Relaxed structures from a DFT study of ZrCp(NMe2)3 adsorbed on bare rutile TiO2(110)

They can include metastable forms and reference structures, such as a clean host or a free molecule. Learned potentials proposed many of the starting structures, and made any amorphous part.

A slab (C11H35N3O78Ti36Zr), relaxed in r2SCAN+rVV10 with the first 54 atoms held:
164
Lattice="10.9719 0 0 3.3121 10.4601 0 0 0 34" pbc="T T F"
H 0.693 0.504 5
H 3.074 2.247 5
H 5.455 3.991 5
H 7.835 5.734 5
H 10.216 7.477 5
H 12.597 9.221 5
H 6.201 1.511 5.433
O 2.484 1.582 5.391
O 4.865 3.325 5.391
H 8.581 3.255 5.433
H 10.962 4.998 5.433
O 7.245 5.068 5.391
H 2.371 6.741 5.433
O 9.626 6.812 5.391
H 4.751 8.485 5.433
O 12.007 8.555 5.391
H 7.132 10.228 5.433
O 3.415 10.299 5.391
O 6.676 0.872 6.001
O 9.057 2.615 6.001
O 11.438 4.358 6.001
O 2.846 6.102 6.001
O 5.227 7.845 6.001
O 7.608 9.588 6.001
Ti 0 0 7.27
Ti 5.486 0 7.27
O 9.032 0.152 7.27
O 4.321 1.591 7.27
Ti 2.381 1.743 7.27
Ti 7.867 1.743 7.27
O 11.413 1.895 7.27
O 6.701 3.335 7.27
Ti 4.761 3.487 7.27
Ti 10.247 3.487 7.27
O 2.821 3.639 7.27
O 9.082 5.078 7.27
Ti 1.656 5.23 7.27
Ti 7.142 5.23 7.27
O 5.202 5.382 7.27
O 11.463 6.821 7.27
Ti 4.037 6.973 7.27
Ti 9.523 6.973 7.27
O 7.583 7.125 7.27
O 2.871 8.565 7.27
Ti 6.417 8.717 7.27
Ti 11.903 8.717 7.27
O 9.963 8.869 7.27
O 5.252 10.308 7.27
O 6.676 0.872 8.538
O 9.057 2.615 8.538
O 11.438 4.358 8.538
O 2.846 6.102 8.538
O 5.227 7.845 8.538
O 7.608 9.588 8.538
O 2.385 1.711 9.306
O 4.782 3.467 9.294
O 7.166 5.214 9.304
O 9.55 6.961 9.295
O 11.945 8.715 9.306
O 3.335 10.447 9.324
Ti 3.556 2.568 10.41
Ti 10.778 7.859 10.412
O 8.631 0.699 10.549
O 11.021 2.448 10.546
O 2.428 4.179 10.533
Ti 5.966 4.334 10.456
O 4.815 5.915 10.53
Ti 8.369 6.091 10.458
O 7.2 7.662 10.535
O 9.579 9.414 10.537
Ti 1.151 0.809 10.581
O 4.738 1.024 10.563
O 7.117 2.773 10.562
O 9.501 4.519 10.56
O 11.886 6.26 10.56
O 3.297 7.989 10.571
Ti 13.183 9.618 10.583
O 5.684 9.736 10.578
Ti 6.698 0.85 10.666
Ti 9.076 2.597 10.662
Ti 11.462 4.338 10.653
Ti 2.864 6.088 10.658
Ti 5.251 7.822 10.657
Ti 7.628 9.573 10.662
O 2.394 1.759 11.84
O 4.768 3.483 11.834
O 7.153 5.225 11.838
O 9.538 6.975 11.835
O 11.909 8.716 11.848
O 3.323 10.453 11.874
O 6.7 0.846 12.532
O 9.084 2.587 12.516
O 11.462 4.334 12.521
O 2.879 6.07 12.519
O 5.265 7.786 12.512
O 7.651 9.552 12.523
Ti 2.385 1.726 13.62
Ti 4.772 3.463 13.611
Ti 7.171 5.198 13.621
Ti 9.553 6.967 13.612
Ti 11.928 8.713 13.627
O 6.683 3.351 13.934
O 9.079 5.109 13.933
O 11.46 6.851 13.948
Ti 6.463 8.667 13.947
O 5.269 10.318 13.888
O 9.093 0.095 14.05
O 4.305 1.609 13.958
Ti 7.876 1.728 13.969
O 11.469 1.839 14.021
Ti 10.262 3.482 13.967
O 2.867 3.576 13.969
Ti 1.673 5.199 13.972
O 5.259 5.317 13.991
Ti 4.066 6.928 13.97
O 7.633 7.056 13.978
O 2.845 8.552 13.983
O 10.016 8.816 13.972
Ti 8.813 10.445 14.007
Ti 3.375 10.4 14.143
O 9.024 2.67 15.031
O 5.228 7.861 15.039
O 6.702 0.855 15.078
O 11.45 4.351 15.065
O 2.865 6.071 15.051
O 7.615 9.559 15.065
H 11.391 9.407 16.099
H 1.961 1.388 16.217
N 0.309 0.041 16.289
H 5.729 10.128 16.316
H 12.2 6.816 16.456
H 9.399 1.011 16.569
H 10.788 2.098 16.564
C 1.697 0.407 16.651
C 10.437 1.109 16.869
H 4.611 5.477 16.984
C 11.643 8.901 17.021
H 6.067 7.403 17.092
C 12.016 7.553 17.222
H 1.785 0.544 17.738
H 2.986 5.546 17.651
C 4.016 5.846 17.829
N 4.132 7.281 17.936
H 10.507 1.098 17.968
C 5.533 7.678 18.006
Zr 3.025 8.964 17.982
H 5.642 8.765 18.124
C 11.55 9.527 18.29
H 7.956 0.096 18.457
C 12.172 7.356 18.615
H 4.387 5.357 18.741
H 6.031 7.219 18.871
H 12.47 6.438 19.095
C 11.871 8.571 19.275
H 9.79 0.883 19.805
N 3.619 9.834 19.78
H 5.03 8.361 20.329
H 11.903 8.741 20.34
C 10.564 0.45 20.439
H 11.248 1.262 20.728
C 4.525 9.23 20.741
H 5.293 9.948 21.068
H 10.073 0.1 21.361
H 3.985 8.906 21.643

A slab (C11H35N3O78Ti36Zr), relaxed in r2SCAN+rVV10 with the first 54 atoms held:
164
Lattice="10.9719 0 0 3.3121 10.4601 0 0 0 34" pbc="T T F"
H 0.693 0.504 5
H 3.074 2.247 5
H 5.455 3.991 5
H 7.835 5.734 5
H 10.216 7.477 5
H 12.597 9.221 5
H 6.201 1.511 5.433
O 2.484 1.582 5.391
O 4.865 3.325 5.391
H 8.581 3.255 5.433
H 10.962 4.998 5.433
O 7.245 5.068 5.391
H 2.371 6.741 5.433
O 9.626 6.812 5.391
H 4.751 8.485 5.433
O 12.007 8.555 5.391
H 7.132 10.228 5.433
O 3.415 10.299 5.391
O 6.676 0.872 6.001
O 9.057 2.615 6.001
O 11.438 4.358 6.001
O 2.846 6.102 6.001
O 5.227 7.845 6.001
O 7.608 9.588 6.001
Ti 0 0 7.27
Ti 5.486 0 7.27
O 9.032 0.152 7.27
O 4.321 1.591 7.27
Ti 2.381 1.743 7.27
Ti 7.867 1.743 7.27
O 11.413 1.895 7.27
O 6.701 3.335 7.27
Ti 4.761 3.487 7.27
Ti 10.247 3.487 7.27
O 2.821 3.639 7.27
O 9.082 5.078 7.27
Ti 1.656 5.23 7.27
Ti 7.142 5.23 7.27
O 5.202 5.382 7.27
O 11.463 6.821 7.27
Ti 4.037 6.973 7.27
Ti 9.523 6.973 7.27
O 7.583 7.125 7.27
O 2.871 8.565 7.27
Ti 6.417 8.717 7.27
Ti 11.903 8.717 7.27
O 9.963 8.869 7.27
O 5.252 10.308 7.27
O 6.676 0.872 8.538
O 9.057 2.615 8.538
O 11.438 4.358 8.538
O 2.846 6.102 8.538
O 5.227 7.845 8.538
O 7.608 9.588 8.538
O 2.398 1.733 9.293
O 4.801 3.496 9.303
O 7.162 5.219 9.326
O 9.522 6.95 9.309
O 11.921 8.704 9.297
O 3.329 10.449 9.305
Ti 3.622 2.634 10.406
Ti 10.702 7.803 10.417
O 8.644 0.69 10.541
Ti 1.224 0.857 10.46
O 4.743 1.03 10.547
O 11.028 2.439 10.544
O 2.433 4.184 10.546
O 9.57 9.41 10.539
Ti 13.101 9.575 10.462
O 5.668 9.753 10.549
O 7.123 2.766 10.571
Ti 6.034 4.38 10.567
O 9.51 4.511 10.568
O 4.802 5.933 10.565
Ti 8.293 6.058 10.572
O 11.878 6.257 10.552
O 7.189 7.678 10.555
O 3.286 8.007 10.554
Ti 6.689 0.858 10.657
Ti 9.082 2.604 10.666
Ti 11.45 4.348 10.666
Ti 2.864 6.09 10.674
Ti 5.237 7.832 10.663
Ti 7.63 9.578 10.659
O 2.397 1.738 11.832
O 4.762 3.462 11.825
O 9.552 6.967 11.847
O 11.914 8.706 11.84
O 3.325 10.455 11.842
O 7.156 5.237 11.882
O 6.699 0.839 12.517
O 9.092 2.593 12.516
O 11.457 4.348 12.533
O 2.844 6.105 12.529
O 5.233 7.859 12.52
O 7.625 9.579 12.516
Ti 0.007 0.006 13.628
Ti 2.401 1.743 13.612
Ti 4.8 3.45 13.603
Ti 9.556 6.934 13.629
Ti 11.912 8.705 13.621
O 4.31 1.619 13.942
O 6.692 3.357 13.899
O 5.21 5.335 13.89
O 9.074 0.097 13.957
Ti 7.887 1.729 13.96
O 11.462 1.849 13.96
Ti 10.272 3.481 13.982
O 2.873 3.586 13.964
O 9.072 5.113 14.001
Ti 1.683 5.207 14.002
Ti 7.099 5.279 14.02
O 11.457 6.849 13.979
Ti 4.036 6.991 13.982
O 7.658 7.112 13.984
O 2.859 8.602 13.978
Ti 6.425 8.734 13.959
O 10.01 8.811 13.985
O 5.23 10.342 13.971
Ti 8.832 10.444 13.987
O 9.083 2.58 15.045
O 7.605 9.61 15.044
O 6.688 0.888 15.062
O 11.453 4.347 15.078
O 2.883 6.083 15.072
O 5.272 7.812 15.057
H 4.821 4.462 16.064
H 6.017 3.103 16.198
N 6.847 5.085 16.182
C 5.764 4.126 16.505
H 8.941 5.18 16.525
H 8.585 7.947 16.523
H 8.245 3.564 16.742
C 8.068 4.633 16.875
H 2.88 7.943 16.874
H 6.394 9.32 17.054
H 4.325 8.829 17.352
H 2.594 5.639 17.469
C 8.097 7.981 17.484
H 5.582 4.047 17.595
C 3.614 8.075 17.678
C 6.93 8.72 17.768
H 8.014 4.784 17.978
N 4.271 6.816 17.971
Zr 6.251 6.291 18.062
C 3.257 5.825 18.322
H 3.709 4.881 18.625
H 3.074 8.45 18.562
C 8.509 7.34 18.675
H 9.369 6.697 18.788
H 7.082 3.226 19.121
C 6.61 8.527 19.133
H 2.64 6.183 19.16
N 6.072 4.994 19.687
C 7.593 7.679 19.696
H 5.762 8.952 19.651
C 6.673 3.717 20.006
H 5.928 3.035 20.44
H 4.956 6.502 20.649
H 7.488 3.812 20.742
H 7.63 7.336 20.718
C 5.432 5.544 20.868
H 4.651 4.865 21.24
H 6.147 5.698 21.693

A slab (C11H35N3O78Ti36Zr), relaxed in r2SCAN+rVV10 with the first 54 atoms held:
164
Lattice="10.9719 0 0 3.3121 10.4601 0 0 0 34" pbc="T T F"
H 0.693 0.504 5
H 3.074 2.247 5
H 5.455 3.991 5
H 7.835 5.734 5
H 10.216 7.477 5
H 12.597 9.221 5
H 6.201 1.511 5.433
O 2.484 1.582 5.391
O 4.865 3.325 5.391
H 8.581 3.255 5.433
H 10.962 4.998 5.433
O 7.245 5.068 5.391
H 2.371 6.741 5.433
O 9.626 6.812 5.391
H 4.751 8.485 5.433
O 12.007 8.555 5.391
H 7.132 10.228 5.433
O 3.415 10.299 5.391
O 6.676 0.872 6.001
O 9.057 2.615 6.001
O 11.438 4.358 6.001
O 2.846 6.102 6.001
O 5.227 7.845 6.001
O 7.608 9.588 6.001
Ti 0 0 7.27
Ti 5.486 0 7.27
O 9.032 0.152 7.27
O 4.321 1.591 7.27
Ti 2.381 1.743 7.27
Ti 7.867 1.743 7.27
O 11.413 1.895 7.27
O 6.701 3.335 7.27
Ti 4.761 3.487 7.27
Ti 10.247 3.487 7.27
O 2.821 3.639 7.27
O 9.082 5.078 7.27
Ti 1.656 5.23 7.27
Ti 7.142 5.23 7.27
O 5.202 5.382 7.27
O 11.463 6.821 7.27
Ti 4.037 6.973 7.27
Ti 9.523 6.973 7.27
O 7.583 7.125 7.27
O 2.871 8.565 7.27
Ti 6.417 8.717 7.27
Ti 11.903 8.717 7.27
O 9.963 8.869 7.27
O 5.252 10.308 7.27
O 6.676 0.872 8.538
O 9.057 2.615 8.538
O 11.438 4.358 8.538
O 2.846 6.102 8.538
O 5.227 7.845 8.538
O 7.608 9.588 8.538
O 2.396 1.727 9.307
O 4.781 3.473 9.303
O 7.166 5.221 9.305
O 9.547 6.965 9.308
O 11.923 8.706 9.313
O 3.329 10.446 9.31
Ti 1.217 0.83 10.478
Ti 3.602 2.579 10.459
O 2.432 4.177 10.545
Ti 5.994 4.326 10.46
O 4.815 5.922 10.546
Ti 8.379 6.077 10.473
Ti 10.753 7.813 10.485
Ti 13.128 9.553 10.482
O 8.642 0.694 10.554
O 4.738 1.029 10.559
O 11.023 2.437 10.552
O 7.121 2.774 10.557
O 9.502 4.515 10.56
O 11.883 6.258 10.561
O 7.196 7.667 10.551
O 3.292 8 10.562
O 9.573 9.411 10.558
O 5.671 9.745 10.561
Ti 6.704 0.842 10.679
Ti 9.086 2.585 10.677
Ti 11.465 4.329 10.679
Ti 2.876 6.07 10.671
Ti 5.257 7.814 10.677
Ti 7.635 9.56 10.685
O 2.397 1.737 11.844
O 4.775 3.478 11.84
O 7.157 5.219 11.84
O 9.538 6.963 11.85
O 11.921 8.708 11.854
O 3.33 10.452 11.854
O 6.689 0.866 12.524
O 9.075 2.601 12.525
O 11.458 4.344 12.526
O 2.869 6.074 12.518
O 5.251 7.827 12.523
O 7.618 9.575 12.531
Ti 2.394 1.735 13.637
Ti 4.775 3.476 13.632
Ti 7.164 5.213 13.632
Ti 9.537 6.968 13.666
Ti 11.92 8.71 13.662
Ti 3.334 10.435 13.671
O 2.865 8.58 13.927
O 10.009 8.83 13.932
O 9.074 0.1 13.952
O 4.307 1.618 13.963
Ti 7.877 1.735 13.994
O 11.464 1.846 13.96
O 6.687 3.359 13.959
Ti 10.266 3.466 14.002
O 2.869 3.585 13.97
O 9.067 5.099 13.953
Ti 1.663 5.222 14.002
O 5.248 5.324 13.962
O 11.448 6.848 13.963
Ti 4.055 6.952 13.977
O 7.617 7.066 13.954
Ti 6.436 8.701 14.013
O 5.25 10.336 13.97
Ti 8.809 10.452 14.006
O 6.691 0.861 15.068
O 9.071 2.604 15.07
O 11.462 4.337 15.072
O 2.864 6.096 15.059
O 5.237 7.82 15.072
O 7.634 9.561 15.081
H 9.471 7.007 15.918
H 10.715 0.074 15.952
H 3.811 9.022 16.552
H 8.623 0.768 16.658
H 10.039 8.49 16.724
C 3.166 9.851 16.832
H 9.844 4.875 16.876
C 9.697 7.469 16.913
H 4.137 6.846 17.064
N 12.847 9.427 17.296
H 2.39 4.852 17.414
H 8.716 7.518 17.41
H 0.379 0.025 17.566
C 8.712 0.151 17.555
N 10.653 6.675 17.622
C 10.148 5.332 17.826
H 11.02 10.338 17.877
C 3.611 6.62 17.978
C 2.702 5.557 18.171
H 9.16 0.783 18.338
H 10.907 4.691 18.269
Zr 12.285 7.701 18.392
H 9.268 5.337 18.488
C 3.704 7.343 19.192
H 4.316 8.219 19.361
C 2.234 5.622 19.505
H 9.498 7.496 19.945
H 12.49 4.957 19.966
N 11.286 8.583 19.96
C 2.855 6.725 20.138
H 12.978 9.782 20.32
C 10.036 8.204 20.577
H 9.39 9.08 20.738
C 12.017 9.526 20.779
H 8.146 0.004 20.907
H 2.697 7.042 21.157
H 10.189 7.735 21.562
H 12.225 9.128 21.786

A slab (C11H35N3O78Ti36Zr), relaxed in r2SCAN+rVV10 with the first 54 atoms held:
164
Lattice="10.9719 0 0 3.3121 10.4601 0 0 0 34" pbc="T T F"
H 0.693 0.504 5
H 3.074 2.247 5
H 5.455 3.991 5
H 7.835 5.734 5
H 10.216 7.477 5
H 12.597 9.221 5
H 6.201 1.511 5.433
O 2.484 1.582 5.391
O 4.865 3.325 5.391
H 8.581 3.255 5.433
H 10.962 4.998 5.433
O 7.245 5.068 5.391
H 2.371 6.741 5.433
O 9.626 6.812 5.391
H 4.751 8.485 5.433
O 12.007 8.555 5.391
H 7.132 10.228 5.433
O 3.415 10.299 5.391
O 6.676 0.872 6.001
O 9.057 2.615 6.001
O 11.438 4.358 6.001
O 2.846 6.102 6.001
O 5.227 7.845 6.001
O 7.608 9.588 6.001
Ti 0 0 7.27
Ti 5.486 0 7.27
O 9.032 0.152 7.27
O 4.321 1.591 7.27
Ti 2.381 1.743 7.27
Ti 7.867 1.743 7.27
O 11.413 1.895 7.27
O 6.701 3.335 7.27
Ti 4.761 3.487 7.27
Ti 10.247 3.487 7.27
O 2.821 3.639 7.27
O 9.082 5.078 7.27
Ti 1.656 5.23 7.27
Ti 7.142 5.23 7.27
O 5.202 5.382 7.27
O 11.463 6.821 7.27
Ti 4.037 6.973 7.27
Ti 9.523 6.973 7.27
O 7.583 7.125 7.27
O 2.871 8.565 7.27
Ti 6.417 8.717 7.27
Ti 11.903 8.717 7.27
O 9.963 8.869 7.27
O 5.252 10.308 7.27
O 6.676 0.872 8.538
O 9.057 2.615 8.538
O 11.438 4.358 8.538
O 2.846 6.102 8.538
O 5.227 7.845 8.538
O 7.608 9.588 8.538
O 2.381 1.726 9.296
O 4.78 3.48 9.291
O 7.162 5.221 9.304
O 9.541 6.962 9.293
O 11.935 8.721 9.296
O 3.328 10.456 9.31
Ti 3.547 2.58 10.405
Ti 10.775 7.861 10.409
O 4.736 1.022 10.54
O 2.432 4.191 10.549
Ti 5.967 4.337 10.461
Ti 8.361 6.1 10.466
O 7.19 7.667 10.548
O 9.569 9.416 10.54
O 8.625 0.704 10.563
Ti 1.142 0.817 10.578
O 11.018 2.457 10.564
O 7.114 2.773 10.554
O 9.502 4.522 10.559
O 4.814 5.927 10.55
O 11.893 6.263 10.551
O 3.296 7.991 10.557
Ti 7.62 9.586 10.609
Ti 13.174 9.629 10.574
O 5.681 9.738 10.556
Ti 6.692 0.855 10.666
Ti 9.07 2.609 10.667
Ti 11.456 4.349 10.662
Ti 2.863 6.097 10.659
Ti 5.238 7.833 10.668
O 2.418 1.741 11.823
O 4.774 3.475 11.825
O 7.155 5.218 11.837
O 9.543 6.975 11.827
O 11.912 8.691 11.827
O 3.327 10.45 11.837
O 6.661 0.858 12.534
O 9.054 2.618 12.524
O 11.467 4.375 12.528
O 2.887 6.116 12.546
O 5.222 7.841 12.543
O 7.615 9.575 12.513
Ti 2.378 1.742 13.611
Ti 4.771 3.469 13.605
Ti 7.16 5.224 13.63
Ti 9.535 6.974 13.61
Ti 11.926 8.712 13.615
O 9.022 0.09 13.913
O 11.489 1.908 13.901
O 9.078 5.114 13.928
O 5.237 5.341 13.949
O 7.615 7.081 13.907
Ti 6.464 8.76 13.866
Ti 5.516 0.011 13.993
O 4.312 1.624 13.968
Ti 7.881 1.739 13.981
O 6.68 3.361 13.953
Ti 10.264 3.477 13.971
O 2.868 3.598 13.958
Ti 12.615 5.213 13.996
O 11.444 6.846 13.965
Ti 4.014 6.944 13.98
O 2.824 8.55 14.018
O 10.002 8.821 13.97
O 5.268 10.354 13.967
Ti 0.004 0.002 14.159
O 7.593 9.55 15.042
O 6.687 0.865 15.08
O 9.082 2.599 15.061
O 11.44 4.356 15.077
O 2.878 6.079 15.076
O 5.32 7.829 15.171
N 10.895 0.187 16.043
H 8.043 4.723 16.038
H 6.318 5.227 16.035
H 1.861 0.951 16.347
H 12.403 9.603 16.358
C 7.231 5.155 16.641
C 0.846 1.061 16.744
H 11.515 2.114 16.665
H 9.048 0.846 16.825
C 12.992 10.409 16.799
H 2.859 7.707 16.978
H 8.666 8.998 17.008
H 4.069 5.357 17.126
N 7.593 6.449 17.178
Zr 6.048 7.811 17.196
H 5.069 0.248 17.299
H 7.018 4.408 17.424
H 9.617 5.953 17.503
C 3.579 7.431 17.73
C 8.297 9.71 17.747
H 0.892 0.796 17.806
C 4.235 6.18 17.805
H 13.227 10.123 17.829
C 8.742 6.329 18.052
N 6.927 9.411 18.159
H 8.999 7.291 18.493
H 8.964 9.673 18.621
C 4.076 8.242 18.769
H 3.315 0.909 18.877
H 8.549 5.618 18.872
C 5.13 6.217 18.901
H 3.777 9.256 18.978
H 5.781 5.416 19.221
C 6.568 10.325 19.221
C 5.041 7.496 19.491
H 5.559 10.152 19.586
H 7.259 10.233 20.072
H 5.615 7.845 20.335

A slab (C11H35N3O78Ti36Zr), relaxed in r2SCAN+rVV10 with the first 54 atoms held:
164
Lattice="10.9719 0 0 3.3121 10.4601 0 0 0 34" pbc="T T F"
H 0.693 0.504 5
H 3.074 2.247 5
H 5.455 3.991 5
H 7.835 5.734 5
H 10.216 7.477 5
H 12.597 9.221 5
H 6.201 1.511 5.433
O 2.484 1.582 5.391
O 4.865 3.325 5.391
H 8.581 3.255 5.433
H 10.962 4.998 5.433
O 7.245 5.068 5.391
H 2.371 6.741 5.433
O 9.626 6.812 5.391
H 4.751 8.485 5.433
O 12.007 8.555 5.391
H 7.132 10.228 5.433
O 3.415 10.299 5.391
O 6.676 0.872 6.001
O 9.057 2.615 6.001
O 11.438 4.358 6.001
O 2.846 6.102 6.001
O 5.227 7.845 6.001
O 7.608 9.588 6.001
Ti 0 0 7.27
Ti 5.486 0 7.27
O 9.032 0.152 7.27
O 4.321 1.591 7.27
Ti 2.381 1.743 7.27
Ti 7.867 1.743 7.27
O 11.413 1.895 7.27
O 6.701 3.335 7.27
Ti 4.761 3.487 7.27
Ti 10.247 3.487 7.27
O 2.821 3.639 7.27
O 9.082 5.078 7.27
Ti 1.656 5.23 7.27
Ti 7.142 5.23 7.27
O 5.202 5.382 7.27
O 11.463 6.821 7.27
Ti 4.037 6.973 7.27
Ti 9.523 6.973 7.27
O 7.583 7.125 7.27
O 2.871 8.565 7.27
Ti 6.417 8.717 7.27
Ti 11.903 8.717 7.27
O 9.963 8.869 7.27
O 5.252 10.308 7.27
O 6.676 0.872 8.538
O 9.057 2.615 8.538
O 11.438 4.358 8.538
O 2.846 6.102 8.538
O 5.227 7.845 8.538
O 7.608 9.588 8.538
O 2.385 1.717 9.299
O 4.793 3.483 9.289
O 7.16 5.22 9.306
O 9.527 6.953 9.286
O 11.944 8.721 9.293
O 3.334 10.447 9.319
Ti 3.608 2.615 10.378
Ti 10.719 7.822 10.369
O 8.636 0.7 10.548
Ti 1.183 0.84 10.537
O 4.75 1.026 10.547
O 11.019 2.444 10.537
O 2.425 4.183 10.524
O 4.8 5.93 10.546
O 11.882 6.249 10.535
O 7.195 7.685 10.549
O 9.574 9.423 10.535
Ti 13.146 9.598 10.532
Ti 6.689 0.862 10.61
O 7.126 2.758 10.554
Ti 11.453 4.347 10.576
Ti 6.029 4.395 10.57
O 9.514 4.508 10.552
Ti 8.291 6.05 10.57
Ti 2.863 6.085 10.646
Ti 5.245 7.834 10.648
O 3.292 7.999 10.567
O 5.678 9.745 10.567
Ti 9.07 2.602 10.667
Ti 7.627 9.576 10.657
O 2.398 1.75 11.837
O 4.766 3.453 11.816
O 7.161 5.217 11.833
O 9.562 6.975 11.809
O 11.896 8.702 11.813
O 0.007 0.014 11.88
O 6.709 0.878 12.534
O 9.072 2.603 12.538
O 11.454 4.324 12.5
O 2.851 6.068 12.513
O 5.259 7.827 12.512
O 7.642 9.591 12.531
Ti 2.407 1.725 13.614
Ti 4.779 3.475 13.595
Ti 9.533 6.974 13.588
Ti 11.928 8.686 13.586
Ti 10.322 3.564 13.836
O 9.042 0.092 13.945
Ti 7.8 1.691 13.901
O 5.2 5.306 13.894
O 11.463 6.85 13.944
Ti 4.077 6.942 13.931
O 7.663 7.117 13.907
O 2.866 8.566 13.853
O 5.256 10.331 13.936
Ti 3.315 10.449 13.854
O 4.303 1.604 13.971
O 11.472 1.865 14.026
O 6.669 3.316 13.991
O 2.874 3.586 13.962
O 9.117 5.119 13.964
Ti 1.714 5.238 13.975
Ti 6.438 8.686 13.952
O 10.01 8.816 13.959
Ti 8.78 10.417 14.001
Ti 7.162 5.214 14.139
O 11.449 4.354 15.005
O 5.251 7.809 15.045
O 6.707 0.843 15.061
O 2.877 6.107 15.062
O 7.607 9.565 15.082
O 9.13 2.58 15.154
N 7.049 5.358 16.032
H 12.492 9.022 16.175
N 14.121 10.377 16.159
H 5.472 3.995 16.314
H 8.795 6.491 16.332
H 3.117 8.255 16.261
H 1.7 0.89 16.499
H 5.089 9.587 16.543
C 13.502 9.112 16.585
Zr 9.985 1.866 16.833
C 5.879 4.907 16.759
H 5.086 5.667 16.757
C 7.806 6.344 16.774
H 7.295 7.316 16.793
C 4.475 10.45 16.81
H 6.815 2.131 16.994
H 10.03 4.543 17.069
H 11.647 5.159 17.32
H 11.009 10.138 17.441
N 11.463 3.073 17.581
C 7.58 1.867 17.705
C 10.927 4.419 17.688
H 13.411 9.062 17.674
H 6.135 4.676 17.8
H 7.957 6.015 17.811
H 1.065 0 17.908
C 8.064 0.568 17.928
H 2.438 3.62 18.128
H 2.048 1.918 18.407
C 1.642 2.928 18.438
C 8.323 2.758 18.516
H 8.205 3.83 18.549
H 10.661 4.663 18.73
C 9.11 0.652 18.888
C 9.256 2.004 19.264
H 12.991 10.288 19.292
H 1.402 3.164 19.489
H 9.974 2.396 19.969

A slab (C11H35N3O78Ti36Zr), relaxed in r2SCAN+rVV10 with the first 54 atoms held:
164
Lattice="10.9719 0 0 3.3121 10.4601 0 0 0 34" pbc="T T F"
H 0.693 0.504 5
H 3.074 2.247 5
H 5.455 3.991 5
H 7.835 5.734 5
H 10.216 7.477 5
H 12.597 9.221 5
H 6.201 1.511 5.433
O 2.484 1.582 5.391
O 4.865 3.325 5.391
H 8.581 3.255 5.433
H 10.962 4.998 5.433
O 7.245 5.068 5.391
H 2.371 6.741 5.433
O 9.626 6.812 5.391
H 4.751 8.485 5.433
O 12.007 8.555 5.391
H 7.132 10.228 5.433
O 3.415 10.299 5.391
O 6.676 0.872 6.001
O 9.057 2.615 6.001
O 11.438 4.358 6.001
O 2.846 6.102 6.001
O 5.227 7.845 6.001
O 7.608 9.588 6.001
Ti 0 0 7.27
Ti 5.486 0 7.27
O 9.032 0.152 7.27
O 4.321 1.591 7.27
Ti 2.381 1.743 7.27
Ti 7.867 1.743 7.27
O 11.413 1.895 7.27
O 6.701 3.335 7.27
Ti 4.761 3.487 7.27
Ti 10.247 3.487 7.27
O 2.821 3.639 7.27
O 9.082 5.078 7.27
Ti 1.656 5.23 7.27
Ti 7.142 5.23 7.27
O 5.202 5.382 7.27
O 11.463 6.821 7.27
Ti 4.037 6.973 7.27
Ti 9.523 6.973 7.27
O 7.583 7.125 7.27
O 2.871 8.565 7.27
Ti 6.417 8.717 7.27
Ti 11.903 8.717 7.27
O 9.963 8.869 7.27
O 5.252 10.308 7.27
O 6.676 0.872 8.538
O 9.057 2.615 8.538
O 11.438 4.358 8.538
O 2.846 6.102 8.538
O 5.227 7.845 8.538
O 7.608 9.588 8.538
O 0.014 0 9.29
O 2.401 1.75 9.295
O 4.795 3.497 9.32
O 7.14 5.214 9.325
O 9.509 6.954 9.284
O 11.925 8.725 9.278
Ti 3.608 2.62 10.424
Ti 10.721 7.862 10.354
Ti 1.147 0.86 10.533
O 4.742 1.022 10.543
O 9.506 4.516 10.549
Ti 8.279 6.041 10.493
Ti 2.839 6.097 10.538
O 11.891 6.263 10.511
Ti 5.253 7.852 10.537
O 3.291 7.998 10.531
O 9.556 9.416 10.546
O 5.676 9.735 10.519
O 8.625 0.71 10.553
Ti 6.691 0.867 10.634
O 11.026 2.467 10.556
Ti 9.054 2.62 10.637
O 7.125 2.766 10.565
O 2.424 4.202 10.551
O 4.8 5.945 10.558
O 7.179 7.681 10.554
Ti 13.182 9.642 10.576
Ti 5.941 4.347 10.679
Ti 11.446 4.364 10.66
Ti 7.607 9.599 10.658
O 0.018 0.006 11.813
O 2.421 1.698 11.812
O 9.576 6.956 11.809
O 11.9 8.694 11.799
O 4.778 3.479 11.898
O 7.161 5.225 11.895
O 6.659 0.872 12.519
O 9.071 2.639 12.515
O 11.452 4.408 12.536
O 2.823 6.124 12.491
O 5.224 7.894 12.491
O 7.573 9.605 12.539
Ti 2.384 1.714 13.579
Ti 9.547 6.969 13.568
Ti 3.957 7.104 13.594
Ti 11.896 8.724 13.567
O 2.811 3.599 13.81
O 7.638 7.138 13.812
O 9.031 0.092 13.892
Ti 7.872 1.753 13.908
O 11.502 1.922 13.93
Ti 4.728 3.457 13.875
Ti 7.195 5.254 13.905
O 2.82 8.562 13.923
O 9.992 8.823 13.928
O 4.286 1.605 14.001
O 6.69 3.376 14.026
Ti 10.271 3.47 13.961
O 9.102 5.131 13.985
Ti 12.614 5.226 13.97
O 5.219 5.389 14.003
O 11.476 6.869 13.967
Ti 6.444 8.749 13.958
O 5.219 10.328 14.012
Ti 8.832 10.456 13.977
Ti 10.937 0.058 14.196
O 6.731 0.829 15.032
O 9.115 2.549 15.016
O 11.464 4.388 15.07
O 3.015 6.048 15.058
O 5.237 7.693 15.051
O 7.599 9.576 15.07
N 10.793 0.107 16.087
H 2.749 2.378 16.132
N 4.447 3.632 16.084
N 7.151 5.59 16.077
Zr 4.833 5.915 16.158
H 8.896 6.796 16.179
H 7.388 7.719 16.246
H 2.355 4.091 16.275
H 12.021 10.255 16.269
H 1.89 0.307 16.429
H 6.246 2.522 16.37
H 7.63 3.531 16.357
C 3.085 3.34 16.545
C 7.855 6.792 16.549
H 4.787 1.655 16.737
H 8.916 4.638 16.733
C 5.266 2.638 16.801
C 7.831 4.495 16.793
C 9.559 0.139 16.854
C 0.938 0.51 16.919
H 9.338 1.165 17.175
H 0.873 1.583 17.154
H 3.195 8.31 17.162
H 3.066 3.214 17.635
H 7.933 6.78 17.642
C 3.714 7.534 17.705
H 12.965 9.978 17.754
H 5.364 2.898 17.864
H 7.549 4.479 17.853
H 2.184 5.93 17.861
H 5.764 8.372 17.884
H 4.233 10.424 17.871
C 3.192 6.268 18.05
C 5.08 7.557 18.062
C 4.238 5.505 18.616
C 5.405 6.301 18.622
H 4.165 4.495 18.987
H 6.371 6 18.999
